Relaxed structures from a DFT study of the reaction In(CH3)3(g) + NH2* → NH(In(CH3)2)* + CH4(g) (exchange with a surface group; the two bonds swap partners) at a surface Ga atom on otherwise clean GaN(10-10)

They can include metastable forms and reference structures, such as a clean host or a free molecule. Learned potentials proposed many of the starting structures, and made any amorphous part.

A slab (C3Ga48H28InN49), relaxed in r2SCAN+rVV10 with the first 48 atoms held:
129
Lattice="12.7076 0 0 0 10.3482 0 0 0 27.5" pbc="T T F"
H 0 4.658 6
H 3.177 4.658 6
H 6.354 4.658 6
H 9.531 4.658 6
H 0 9.832 6
H 3.177 9.832 6
H 6.354 9.832 6
H 9.531 9.832 6
H 0 2.281 6.529
H 3.177 2.281 6.529
H 6.354 2.281 6.529
H 9.531 2.281 6.529
H 0 7.455 6.529
H 3.177 7.455 6.529
H 6.354 7.455 6.529
H 9.531 7.455 6.529
Ga 0 0 7.483
Ga 3.177 0 7.483
Ga 6.354 0 7.483
Ga 9.531 0 7.483
N 0 1.949 7.483
N 3.177 1.949 7.483
N 6.354 1.949 7.483
N 9.531 1.949 7.483
Ga 0 5.174 7.483
Ga 3.177 5.174 7.483
Ga 6.354 5.174 7.483
Ga 9.531 5.174 7.483
N 0 7.123 7.483
N 3.177 7.123 7.483
N 6.354 7.123 7.483
N 9.531 7.123 7.483
Ga 1.589 2.587 8.4
Ga 4.765 2.587 8.4
Ga 7.942 2.587 8.4
Ga 11.119 2.587 8.4
N 1.589 4.536 8.4
N 4.765 4.536 8.4
N 7.942 4.536 8.4
N 11.119 4.536 8.4
Ga 1.589 7.761 8.4
Ga 4.765 7.761 8.4
Ga 7.942 7.761 8.4
Ga 11.119 7.761 8.4
N 1.589 9.71 8.4
N 4.765 9.71 8.4
N 7.942 9.71 8.4
N 11.119 9.71 8.4
N 1.597 1.926 10.217
N 4.752 1.929 10.219
N 7.937 1.93 10.219
N 11.13 1.929 10.219
Ga 1.584 5.124 10.244
Ga 4.759 5.135 10.232
Ga 7.947 5.13 10.242
N 1.59 7.093 10.22
N 4.766 7.098 10.219
N 7.941 7.095 10.222
N 11.117 7.094 10.219
Ga 1.585 10.317 10.244
Ga 4.759 10.321 10.239
Ga 7.946 10.315 10.242
Ga 11.125 10.315 10.246
Ga 11.126 5.126 10.251
Ga 0.028 2.58 11.145
Ga 6.332 2.574 11.111
Ga 9.539 2.582 11.096
Ga -0.001 7.758 11.105
Ga 3.174 7.766 11.097
Ga 6.353 7.767 11.093
Ga 9.535 7.761 11.104
Ga 3.164 2.568 11.175
N 0.004 4.521 11.166
N 3.19 4.516 11.157
N 6.342 4.521 11.162
N 9.526 4.522 11.172
N 0.001 9.692 11.164
N 3.179 9.698 11.162
N 6.351 9.698 11.159
N 9.53 9.697 11.166
N 0.015 1.917 12.987
N 3.163 1.939 13.013
N 6.35 1.926 12.971
N 9.533 1.906 12.989
Ga 3.102 5.105 13.018
Ga 6.391 5.138 13.018
N 3.19 7.064 12.989
N 6.348 7.083 13
N 9.528 7.08 13
N 12.703 7.065 12.988
Ga 0.029 5.103 13.099
Ga 9.542 5.13 13.098
Ga 0.004 10.33 13.086
Ga 3.156 10.346 13.067
Ga 6.362 10.326 13.059
Ga 9.537 10.31 13.088
Ga 7.945 2.725 13.594
Ga 11.141 2.716 13.613
Ga 1.586 7.881 13.615
Ga 4.754 7.931 13.598
Ga 7.945 7.912 13.625
Ga 11.129 7.901 13.626
Ga 4.753 2.547 13.871
N 1.601 4.515 13.919
N 4.767 4.488 13.868
N 7.93 4.518 13.907
N 11.123 4.508 13.901
N 1.593 9.667 13.88
N 4.763 9.717 13.903
N 7.936 9.702 13.9
N 11.123 9.691 13.901
Ga 1.572 2.628 14.009
H 4.755 4.81 14.835
H 4.825 0.814 15.524
N 4.901 1.828 15.696
C 1.423 1.848 15.846
H 2.201 1.095 16.037
H 0.504 1.265 15.957
H 5.866 1.962 15.998
H 2.843 4.811 16.233
H 1.355 2.644 16.604
C 3.415 4.62 17.146
H 4.405 5.077 17.079
In 3.6 2.493 17.358
H 2.89 5.057 17.995
H 3.282 10.329 18.27
C 3.566 0.897 18.787
H 4.558 0.764 19.22
H 2.854 1.092 19.588

A slab (C3Ga48H28InN49), relaxed in r2SCAN+rVV10 with the first 48 atoms held:
129
Lattice="12.7076 0 0 0 10.3482 0 0 0 27.5" pbc="T T F"
H 0 4.658 6
H 3.177 4.658 6
H 6.354 4.658 6
H 9.531 4.658 6
H 0 9.832 6
H 3.177 9.832 6
H 6.354 9.832 6
H 9.531 9.832 6
H 0 2.281 6.529
H 3.177 2.281 6.529
H 6.354 2.281 6.529
H 9.531 2.281 6.529
H 0 7.455 6.529
H 3.177 7.455 6.529
H 6.354 7.455 6.529
H 9.531 7.455 6.529
Ga 0 0 7.483
Ga 3.177 0 7.483
Ga 6.354 0 7.483
Ga 9.531 0 7.483
N 0 1.949 7.483
N 3.177 1.949 7.483
N 6.354 1.949 7.483
N 9.531 1.949 7.483
Ga 0 5.174 7.483
Ga 3.177 5.174 7.483
Ga 6.354 5.174 7.483
Ga 9.531 5.174 7.483
N 0 7.123 7.483
N 3.177 7.123 7.483
N 6.354 7.123 7.483
N 9.531 7.123 7.483
Ga 1.589 2.587 8.4
Ga 4.765 2.587 8.4
Ga 7.942 2.587 8.4
Ga 11.119 2.587 8.4
N 1.589 4.536 8.4
N 4.765 4.536 8.4
N 7.942 4.536 8.4
N 11.119 4.536 8.4
Ga 1.589 7.761 8.4
Ga 4.765 7.761 8.4
Ga 7.942 7.761 8.4
Ga 11.119 7.761 8.4
N 1.589 9.71 8.4
N 4.765 9.71 8.4
N 7.942 9.71 8.4
N 11.119 9.71 8.4
N 1.598 1.928 10.22
N 4.752 1.929 10.218
N 7.936 1.931 10.22
N 11.129 1.929 10.221
Ga 1.585 5.123 10.245
Ga 4.759 5.135 10.232
Ga 7.945 5.128 10.243
Ga 11.124 5.127 10.25
N 1.59 7.093 10.22
N 4.766 7.098 10.218
N 7.942 7.094 10.222
N 11.117 7.095 10.219
Ga 1.585 10.319 10.244
Ga 4.759 10.321 10.237
Ga 7.949 10.316 10.24
Ga 11.126 10.316 10.248
Ga 0.027 2.58 11.145
Ga 6.329 2.574 11.115
Ga 9.538 2.583 11.097
Ga -0.001 7.762 11.104
Ga 3.174 7.767 11.096
Ga 6.354 7.763 11.092
Ga 9.534 7.761 11.104
Ga 3.169 2.568 11.177
N 0.001 4.521 11.162
N 3.193 4.516 11.158
N 6.339 4.521 11.166
N 9.525 4.522 11.171
N 0.003 9.696 11.168
N 3.179 9.699 11.163
N 6.353 9.695 11.151
N 9.531 9.697 11.165
N 0.013 1.917 12.995
N 3.164 1.941 13.016
N 6.343 1.927 12.972
N 9.531 1.906 12.99
Ga 3.106 5.108 13.019
Ga 6.386 5.13 13.026
N 3.193 7.067 12.988
N 6.348 7.076 12.999
N 9.527 7.08 12.999
N 12.701 7.072 12.985
Ga 6.367 10.326 13.041
Ga 3.159 -0.001 13.066
Ga 0.021 5.113 13.09
Ga 9.537 5.13 13.097
Ga 0.007 10.329 13.096
Ga 9.538 10.311 13.088
Ga 7.94 2.72 13.597
Ga 11.137 2.719 13.617
Ga 1.587 7.878 13.617
Ga 4.759 7.93 13.594
Ga 7.943 7.91 13.624
Ga 11.126 7.902 13.627
Ga 4.746 2.533 13.905
N 1.594 4.535 13.904
N 4.761 4.479 13.89
N 7.929 4.513 13.907
N 11.12 4.511 13.895
N 1.598 9.666 13.891
N 4.771 9.716 13.889
N 7.935 9.701 13.894
N 11.122 9.691 13.902
Ga 1.565 2.655 13.983
H 4.75 4.813 14.854
H 5.187 0.769 15.398
N 4.985 1.736 15.697
H 2.054 0.97 15.756
C 1.616 1.97 15.861
H 5.855 2.107 16.075
H 2.204 2.761 16.341
H 0.657 1.886 16.372
H 3.272 9.222 16.498
In 3.641 1.344 17.439
C 3.463 9.556 17.519
H 4.39 9.11 17.88
H 3.723 3.98 18.039
H 2.641 9.249 18.165
C 3.789 3.097 18.675
H 4.741 3.113 19.206
H 2.982 3.13 19.406

A slab (C3Ga48H28InN49), relaxed in r2SCAN+rVV10 with the first 48 atoms held:
129
Lattice="12.7076 0 0 0 10.3482 0 0 0 27.5" pbc="T T F"
H 0 4.658 6
H 3.177 4.658 6
H 6.354 4.658 6
H 9.531 4.658 6
H 0 9.832 6
H 3.177 9.832 6
H 6.354 9.832 6
H 9.531 9.832 6
H 0 2.281 6.529
H 3.177 2.281 6.529
H 6.354 2.281 6.529
H 9.531 2.281 6.529
H 0 7.455 6.529
H 3.177 7.455 6.529
H 6.354 7.455 6.529
H 9.531 7.455 6.529
Ga 0 0 7.483
Ga 3.177 0 7.483
Ga 6.354 0 7.483
Ga 9.531 0 7.483
N 0 1.949 7.483
N 3.177 1.949 7.483
N 6.354 1.949 7.483
N 9.531 1.949 7.483
Ga 0 5.174 7.483
Ga 3.177 5.174 7.483
Ga 6.354 5.174 7.483
Ga 9.531 5.174 7.483
N 0 7.123 7.483
N 3.177 7.123 7.483
N 6.354 7.123 7.483
N 9.531 7.123 7.483
Ga 1.589 2.587 8.4
Ga 4.765 2.587 8.4
Ga 7.942 2.587 8.4
Ga 11.119 2.587 8.4
N 1.589 4.536 8.4
N 4.765 4.536 8.4
N 7.942 4.536 8.4
N 11.119 4.536 8.4
Ga 1.589 7.761 8.4
Ga 4.765 7.761 8.4
Ga 7.942 7.761 8.4
Ga 11.119 7.761 8.4
N 1.589 9.71 8.4
N 4.765 9.71 8.4
N 7.942 9.71 8.4
N 11.119 9.71 8.4
N 1.597 1.927 10.218
N 4.752 1.93 10.219
N 7.938 1.93 10.219
N 11.13 1.929 10.22
Ga 1.584 5.124 10.244
Ga 4.759 5.135 10.232
Ga 7.947 5.13 10.242
N 1.59 7.093 10.22
N 4.766 7.098 10.219
N 7.941 7.095 10.222
N 11.117 7.094 10.219
Ga 1.585 10.317 10.244
Ga 4.759 10.321 10.239
Ga 7.947 10.315 10.242
Ga 11.125 10.316 10.246
Ga 11.126 5.126 10.251
Ga 0.029 2.58 11.145
Ga 6.332 2.574 11.111
Ga 9.54 2.583 11.096
Ga -0.001 7.758 11.105
Ga 3.174 7.767 11.097
Ga 6.353 7.767 11.093
Ga 9.535 7.761 11.104
Ga 3.164 2.568 11.175
N 0.004 4.521 11.166
N 3.19 4.516 11.156
N 6.342 4.521 11.162
N 9.526 4.522 11.172
N 0.001 9.693 11.164
N 3.179 9.698 11.162
N 6.351 9.698 11.159
N 9.53 9.697 11.166
N 0.016 1.918 12.988
N 3.163 1.939 13.014
N 6.351 1.926 12.971
N 9.533 1.907 12.989
Ga 3.102 5.105 13.016
Ga 6.392 5.138 13.018
N 3.189 7.065 12.988
N 6.348 7.083 13
N 9.528 7.081 13
N 12.703 7.065 12.988
Ga 0.029 5.104 13.098
Ga 9.542 5.131 13.098
Ga 0.004 10.33 13.086
Ga 3.156 10.346 13.068
Ga 6.361 10.326 13.059
Ga 9.537 10.311 13.088
Ga 7.946 2.726 13.593
Ga 11.141 2.717 13.614
Ga 1.586 7.882 13.616
Ga 4.754 7.931 13.599
Ga 7.945 7.912 13.625
Ga 11.129 7.901 13.627
Ga 4.754 2.548 13.869
N 1.601 4.517 13.918
N 4.767 4.489 13.866
N 7.93 4.518 13.907
N 11.123 4.508 13.9
N 1.593 9.668 13.88
N 4.763 9.717 13.904
N 7.936 9.702 13.899
N 11.123 9.691 13.901
Ga 1.573 2.629 14.012
H 4.754 4.81 14.833
H 4.817 0.82 15.529
N 4.899 1.834 15.697
C 1.417 1.852 15.848
H 0.497 1.267 15.946
H 5.864 1.963 15.999
H 2.19 1.099 16.055
H 2.845 4.832 16.22
H 1.335 2.646 16.606
C 3.421 4.642 17.131
H 4.412 5.094 17.057
In 3.598 2.515 17.351
H 2.902 5.082 17.982
H 3.451 10.332 18.264
C 3.545 0.931 18.794
H 4.466 0.92 19.378
H 2.7 1.048 19.471

A slab (C2Ga48H24InN49), relaxed in r2SCAN+rVV10 with the first 48 atoms held:
124
Lattice="12.7076 0 0 0 10.3482 0 0 0 27.5" pbc="T T F"
H 0 4.658 6
H 3.177 4.658 6
H 6.354 4.658 6
H 9.531 4.658 6
H 0 9.832 6
H 3.177 9.832 6
H 6.354 9.832 6
H 9.531 9.832 6
H 0 2.281 6.529
H 3.177 2.281 6.529
H 6.354 2.281 6.529
H 9.531 2.281 6.529
H 0 7.455 6.529
H 3.177 7.455 6.529
H 6.354 7.455 6.529
H 9.531 7.455 6.529
Ga 0 0 7.483
Ga 3.177 0 7.483
Ga 6.354 0 7.483
Ga 9.531 0 7.483
N 0 1.949 7.483
N 3.177 1.949 7.483
N 6.354 1.949 7.483
N 9.531 1.949 7.483
Ga 0 5.174 7.483
Ga 3.177 5.174 7.483
Ga 6.354 5.174 7.483
Ga 9.531 5.174 7.483
N 0 7.123 7.483
N 3.177 7.123 7.483
N 6.354 7.123 7.483
N 9.531 7.123 7.483
Ga 1.589 2.587 8.4
Ga 4.765 2.587 8.4
Ga 7.942 2.587 8.4
Ga 11.119 2.587 8.4
N 1.589 4.536 8.4
N 4.765 4.536 8.4
N 7.942 4.536 8.4
N 11.119 4.536 8.4
Ga 1.589 7.761 8.4
Ga 4.765 7.761 8.4
Ga 7.942 7.761 8.4
Ga 11.119 7.761 8.4
N 1.589 9.71 8.4
N 4.765 9.71 8.4
N 7.942 9.71 8.4
N 11.119 9.71 8.4
N 1.598 1.928 10.22
N 4.752 1.933 10.216
N 7.937 1.93 10.221
N 11.129 1.93 10.227
Ga 1.581 5.119 10.244
Ga 4.761 5.132 10.229
Ga 7.95 5.125 10.242
N 1.585 7.092 10.216
N 4.768 7.098 10.216
N 7.945 7.095 10.22
N 11.117 7.094 10.218
Ga 1.576 10.324 10.239
Ga 4.763 10.332 10.229
Ga 7.949 10.319 10.244
Ga 11.125 5.121 10.252
Ga 11.126 10.319 10.254
Ga 6.33 2.576 11.119
Ga 9.536 2.579 11.115
N 3.192 4.52 11.147
Ga 3.168 7.758 11.077
Ga 6.36 7.764 11.078
Ga 9.538 7.762 11.105
Ga 12.703 7.761 11.106
Ga 0.031 2.575 11.166
Ga 3.167 2.575 11.184
N 0.002 4.518 11.163
N 6.342 4.524 11.156
N 9.526 4.519 11.168
N 0.006 9.696 11.179
N 3.185 9.692 11.15
N 6.342 9.696 11.169
N 9.527 9.699 11.176
Ga 3.12 0.029 12.997
Ga 6.39 0.007 13.042
N 0.026 1.919 13.013
N 3.176 1.948 13.014
N 6.341 1.932 12.964
N 9.523 1.909 13.014
Ga 3.103 5.09 13.012
Ga 6.392 5.124 13.015
N 3.183 7.063 12.967
N 6.356 7.082 12.987
N 9.529 7.076 12.996
N 12.701 7.064 12.984
Ga 0.028 5.096 13.096
Ga 9.54 5.121 13.094
Ga 0.01 10.339 13.118
Ga 9.539 10.316 13.106
Ga 4.754 7.879 13.548
Ga 7.923 2.718 13.645
Ga 11.144 2.712 13.636
Ga 1.581 7.869 13.608
Ga 7.953 7.905 13.621
Ga 11.128 7.894 13.63
N 1.601 4.526 13.902
N 4.764 4.508 13.861
N 7.931 4.521 13.899
N 11.121 4.508 13.892
N 1.621 9.657 13.895
N 4.754 9.691 13.9
N 7.926 9.693 13.909
N 11.125 9.681 13.907
Ga 4.764 2.554 13.953
Ga 1.593 2.64 14.085
H 4.757 4.822 14.831
N 5.007 1.912 15.699
In 4.425 0.002 15.946
C 1.453 1.962 15.934
H 1.586 0.878 15.989
H 0.452 2.187 16.317
H 4.729 2.532 16.452
H 2.168 2.465 16.588
H 4.541 7.925 17.134
H 2.861 8.511 17.093
C 3.895 8.788 17.298
H 3.983 9.109 18.334
